Relaxed structures from a DFT study of CHCHCHCCHC adsorbed on Rh(111)

They can include metastable forms and reference structures, such as a clean host or a free molecule. Learned potentials proposed many of the starting structures, and made any amorphous part.

A slab (C6H4Rh64), relaxed in rev-vdW-DF2 with the first 32 atoms held:
74
Lattice="10.7803 0 0 -5.3901 9.336 0 0 0 22.5" pbc="T T F"
Rh 0 1.556 6
Rh 2.695 1.556 6
Rh 5.39 1.556 6
Rh 8.085 1.556 6
Rh -1.347 3.89 6
Rh 1.347 3.89 6
Rh 4.043 3.89 6
Rh 6.738 3.89 6
Rh -2.695 6.224 6
Rh 0 6.224 6
Rh 2.695 6.224 6
Rh 5.39 6.224 6
Rh -4.043 8.558 6
Rh -1.348 8.558 6
Rh 1.348 8.558 6
Rh 4.043 8.558 6
Rh 1.347 0.778 8.2
Rh 4.043 0.778 8.2
Rh 6.738 0.778 8.2
Rh 9.433 0.778 8.2
Rh 0 3.112 8.2
Rh 2.695 3.112 8.2
Rh 5.39 3.112 8.2
Rh 8.085 3.112 8.2
Rh -1.347 5.446 8.2
Rh 1.347 5.446 8.2
Rh 4.043 5.446 8.2
Rh 6.738 5.446 8.2
Rh -2.695 7.78 8.2
Rh 0 7.78 8.2
Rh 2.695 7.78 8.2
Rh 5.39 7.78 8.2
Rh 4.039 7.013 10.35
Rh 1.347 2.336 10.354
Rh 4.051 2.336 10.362
Rh 6.727 2.331 10.38
Rh 9.428 2.336 10.357
Rh -0.005 4.689 10.376
Rh 2.691 4.678 10.368
Rh 5.38 4.69 10.37
Rh 8.076 4.677 10.359
Rh -1.345 7.007 10.386
Rh 1.335 7.01 10.366
Rh 6.728 7.006 10.371
Rh -5.378 9.333 10.356
Rh -2.679 9.317 10.381
Rh 0.005 9.327 10.359
Rh 2.689 9.321 10.389
Rh -0.006 1.569 12.531
Rh 2.66 1.576 12.518
Rh 8.106 1.603 12.534
Rh -1.365 3.899 12.524
Rh 1.326 3.863 12.517
Rh 4.031 3.865 12.517
Rh 6.72 3.906 12.537
Rh -2.742 6.211 12.541
Rh -4.02 8.584 12.53
Rh 5.374 1.591 12.556
Rh -0.06 6.192 12.624
Rh 2.648 6.155 12.562
Rh 4.057 8.649 12.594
Rh 5.405 6.22 12.671
Rh -1.389 8.557 12.654
Rh 1.398 8.635 12.739
C 4.032 7.098 13.784
C -0.043 9.225 14.081
C 1.654 7.242 14.187
C 2.925 6.75 14.638
C 0.314 6.871 14.644
H 5.289 0.842 14.661
C -0.582 8.022 14.675
H 0.166 6.053 15.36
H -1.405 8.046 15.398
H 3.014 6.04 15.47

A slab (C6H4Rh64), relaxed in rev-vdW-DF2 with the first 32 atoms held:
74
Lattice="10.7803 0 0 -5.3901 9.336 0 0 0 22.5" pbc="T T F"
Rh 0 1.556 6
Rh 2.695 1.556 6
Rh 5.39 1.556 6
Rh 8.085 1.556 6
Rh -1.347 3.89 6
Rh 1.347 3.89 6
Rh 4.043 3.89 6
Rh 6.738 3.89 6
Rh -2.695 6.224 6
Rh 0 6.224 6
Rh 2.695 6.224 6
Rh 5.39 6.224 6
Rh -4.043 8.558 6
Rh -1.348 8.558 6
Rh 1.348 8.558 6
Rh 4.043 8.558 6
Rh 1.347 0.778 8.2
Rh 4.043 0.778 8.2
Rh 6.738 0.778 8.2
Rh 9.433 0.778 8.2
Rh 0 3.112 8.2
Rh 2.695 3.112 8.2
Rh 5.39 3.112 8.2
Rh 8.085 3.112 8.2
Rh -1.347 5.446 8.2
Rh 1.347 5.446 8.2
Rh 4.043 5.446 8.2
Rh 6.738 5.446 8.2
Rh -2.695 7.78 8.2
Rh 0 7.78 8.2
Rh 2.695 7.78 8.2
Rh 5.39 7.78 8.2
Rh 0.005 0.001 10.372
Rh -1.341 2.341 10.385
Rh 1.341 2.347 10.385
Rh 4.032 2.332 10.36
Rh 6.74 2.331 10.356
Rh -2.676 4.658 10.382
Rh -0.008 4.679 10.372
Rh 2.674 4.665 10.364
Rh 5.39 4.666 10.362
Rh -4.04 7.003 10.367
Rh -1.345 7.011 10.355
Rh 1.331 6.997 10.38
Rh 4.027 6.99 10.378
Rh -2.702 9.333 10.374
Rh 0.004 9.334 10.35
Rh 2.695 9.332 10.366
Rh 0.002 1.519 12.531
Rh 5.378 1.549 12.524
Rh 8.079 1.543 12.531
Rh 2.683 1.611 12.538
Rh 4.06 3.873 12.523
Rh 6.701 3.859 12.52
Rh 5.344 6.207 12.524
Rh 4.049 8.548 12.529
Rh 1.332 8.601 12.528
Rh -1.385 3.838 12.633
Rh -2.759 6.157 12.566
Rh 2.713 6.243 12.551
Rh -1.348 8.623 12.609
Rh 1.327 3.859 12.652
Rh 0.014 6.308 12.743
Rh -4.068 8.579 12.706
C -2.637 7.801 13.831
C 1.262 5.375 14.076
C -1.312 5.805 14.196
H 2.123 5.807 14.644
C -2.395 6.64 14.644
C 0.515 4.292 14.674
C -0.937 4.47 14.656
H 0.963 3.611 15.406
H -1.553 3.925 15.384
H -3.057 6.341 15.466

A slab (C6H4Rh64), relaxed in rev-vdW-DF2 with the first 32 atoms held:
74
Lattice="10.7803 0 0 -5.3901 9.336 0 0 0 22.5" pbc="T T F"
Rh 0 1.556 6
Rh 2.695 1.556 6
Rh 5.39 1.556 6
Rh 8.085 1.556 6
Rh -1.347 3.89 6
Rh 1.347 3.89 6
Rh 4.043 3.89 6
Rh 6.738 3.89 6
Rh -2.695 6.224 6
Rh 0 6.224 6
Rh 2.695 6.224 6
Rh 5.39 6.224 6
Rh -4.043 8.558 6
Rh -1.348 8.558 6
Rh 1.348 8.558 6
Rh 4.043 8.558 6
Rh 1.347 0.778 8.2
Rh 4.043 0.778 8.2
Rh 6.738 0.778 8.2
Rh 9.433 0.778 8.2
Rh 0 3.112 8.2
Rh 2.695 3.112 8.2
Rh 5.39 3.112 8.2
Rh 8.085 3.112 8.2
Rh -1.347 5.446 8.2
Rh 1.347 5.446 8.2
Rh 4.043 5.446 8.2
Rh 6.738 5.446 8.2
Rh -2.695 7.78 8.2
Rh 0 7.78 8.2
Rh 2.695 7.78 8.2
Rh 5.39 7.78 8.2
Rh 2.685 0.019 10.369
Rh 5.392 0.008 10.36
Rh 10.774 0.004 10.397
Rh -1.344 2.328 10.373
Rh 1.333 2.334 10.381
Rh 4.029 2.332 10.38
Rh 6.737 2.332 10.38
Rh -2.692 4.663 10.367
Rh 0.001 4.662 10.361
Rh 2.694 4.66 10.357
Rh 5.376 4.676 10.371
Rh -4.042 7.027 10.358
Rh -1.35 7.009 10.359
Rh 1.348 7.002 10.364
Rh 4.046 7.009 10.357
Rh 2.71 9.325 10.38
Rh 8.113 1.533 12.548
Rh 5.394 1.562 12.541
Rh -1.357 3.886 12.528
Rh 6.764 3.876 12.545
Rh -2.687 6.222 12.537
Rh -0.047 6.238 12.516
Rh -4.005 8.543 12.521
Rh -1.34 8.561 12.525
Rh 1.306 8.584 12.524
Rh 1.317 3.908 12.564
Rh 4.104 3.882 12.616
Rh 2.599 6.224 12.55
Rh 5.477 6.181 12.588
Rh -0.013 1.55 12.688
Rh 2.706 1.569 12.667
Rh 4.032 8.539 12.711
C 4.096 6.852 13.787
C 1.263 1.317 14.23
C 3.088 4.642 14.185
C 2.225 2.293 14.647
C 1.986 3.767 14.564
C 3.261 6.011 14.618
H 1.212 0.373 14.801
H 1.208 4.166 15.238
H 3.004 1.972 15.356
H 2.692 6.414 15.466

A slab (C6H4Rh64), relaxed in rev-vdW-DF2 with the first 32 atoms held:
74
Lattice="10.7803 0 0 -5.3901 9.336 0 0 0 22.5" pbc="T T F"
Rh 0 1.556 6
Rh 2.695 1.556 6
Rh 5.39 1.556 6
Rh 8.085 1.556 6
Rh -1.347 3.89 6
Rh 1.347 3.89 6
Rh 4.043 3.89 6
Rh 6.738 3.89 6
Rh -2.695 6.224 6
Rh 0 6.224 6
Rh 2.695 6.224 6
Rh 5.39 6.224 6
Rh -4.043 8.558 6
Rh -1.348 8.558 6
Rh 1.348 8.558 6
Rh 4.043 8.558 6
Rh 1.347 0.778 8.2
Rh 4.043 0.778 8.2
Rh 6.738 0.778 8.2
Rh 9.433 0.778 8.2
Rh 0 3.112 8.2
Rh 2.695 3.112 8.2
Rh 5.39 3.112 8.2
Rh 8.085 3.112 8.2
Rh -1.347 5.446 8.2
Rh 1.347 5.446 8.2
Rh 4.043 5.446 8.2
Rh 6.738 5.446 8.2
Rh -2.695 7.78 8.2
Rh 0 7.78 8.2
Rh 2.695 7.78 8.2
Rh 5.39 7.78 8.2
Rh -1.35 2.337 10.35
Rh -2.687 4.663 10.349
Rh 0.014 4.669 10.345
Rh 2.682 0.003 10.369
Rh 5.383 0.026 10.387
Rh 8.086 0.003 10.38
Rh 10.769 0.011 10.38
Rh 1.336 2.334 10.374
Rh 4.042 2.331 10.393
Rh 6.724 2.339 10.36
Rh 2.705 4.652 10.369
Rh 5.387 4.669 10.369
Rh -1.355 7.014 10.363
Rh 1.352 7.006 10.36
Rh 4.06 6.995 10.379
Rh 6.727 7.001 10.381
Rh 2.64 1.538 12.547
Rh 1.338 3.914 12.521
Rh 6.811 3.938 12.535
Rh -0.014 6.244 12.533
Rh 2.646 6.245 12.514
Rh -2.689 6.26 12.536
Rh -4.086 8.542 12.549
Rh 1.321 8.535 12.529
Rh 4.034 8.513 12.533
Rh -1.364 8.578 12.53
Rh 8.026 1.476 12.566
Rh 3.964 3.885 12.62
Rh -1.329 3.987 12.567
Rh -0.001 1.546 12.684
Rh 5.331 1.575 12.683
Rh 5.41 6.141 12.709
C -1.404 2.443 13.763
C 7.004 2.825 14.161
C 4.654 5.009 14.241
C 8.228 2.222 14.612
C 5.66 2.57 14.639
C 4.664 3.646 14.711
H 3.988 5.663 14.832
H 5.513 1.769 15.38
H 3.849 3.412 15.41
H 8.258 1.565 15.491

A slab (C6H4Rh64), relaxed in rev-vdW-DF2 with the first 32 atoms held:
74
Lattice="10.7803 0 0 -5.3901 9.336 0 0 0 22.5" pbc="T T F"
Rh 0 1.556 6
Rh 2.695 1.556 6
Rh 5.39 1.556 6
Rh 8.085 1.556 6
Rh -1.347 3.89 6
Rh 1.347 3.89 6
Rh 4.043 3.89 6
Rh 6.738 3.89 6
Rh -2.695 6.224 6
Rh 0 6.224 6
Rh 2.695 6.224 6
Rh 5.39 6.224 6
Rh -4.043 8.558 6
Rh -1.348 8.558 6
Rh 1.348 8.558 6
Rh 4.043 8.558 6
Rh 1.347 0.778 8.2
Rh 4.043 0.778 8.2
Rh 6.738 0.778 8.2
Rh 9.433 0.778 8.2
Rh 0 3.112 8.2
Rh 2.695 3.112 8.2
Rh 5.39 3.112 8.2
Rh 8.085 3.112 8.2
Rh -1.347 5.446 8.2
Rh 1.347 5.446 8.2
Rh 4.043 5.446 8.2
Rh 6.738 5.446 8.2
Rh -2.695 7.78 8.2
Rh 0 7.78 8.2
Rh 2.695 7.78 8.2
Rh 5.39 7.78 8.2
Rh 4.039 2.332 10.349
Rh 5.386 0 10.367
Rh 8.078 0.012 10.374
Rh 1.341 2.326 10.362
Rh 6.734 2.337 10.371
Rh 9.409 2.329 10.383
Rh -0.018 4.659 10.379
Rh 2.694 4.663 10.364
Rh 5.398 4.665 10.374
Rh 8.071 4.673 10.366
Rh -4.04 6.996 10.37
Rh -1.344 7.005 10.389
Rh 1.333 7.002 10.36
Rh 4.044 7.002 10.363
Rh -2.689 9.332 10.364
Rh 5.383 9.335 10.375
Rh 0.021 1.524 12.539
Rh 2.676 1.563 12.52
Rh 5.343 1.579 12.541
Rh 1.361 3.877 12.531
Rh 4.028 3.898 12.528
Rh 0.035 6.196 12.513
Rh 2.703 6.205 12.533
Rh 5.364 6.239 12.53
Rh 4.04 8.547 12.534
Rh -4.021 8.563 12.543
Rh -1.28 3.848 12.604
Rh -2.692 6.308 12.632
Rh 1.371 8.489 12.611
Rh 8.073 1.508 12.665
Rh 6.675 3.869 12.703
Rh -1.32 8.574 12.678
C -2.614 4.815 13.793
C 0.121 8.884 14.157
C 7.498 2.757 14.259
C 5.729 0.964 14.492
C 8.505 3.726 14.643
C 7.138 1.445 14.658
H -0.071 8.122 14.934
H 4.988 1.458 15.146
H 7.79 0.893 15.354
H -1.634 3.722 15.532
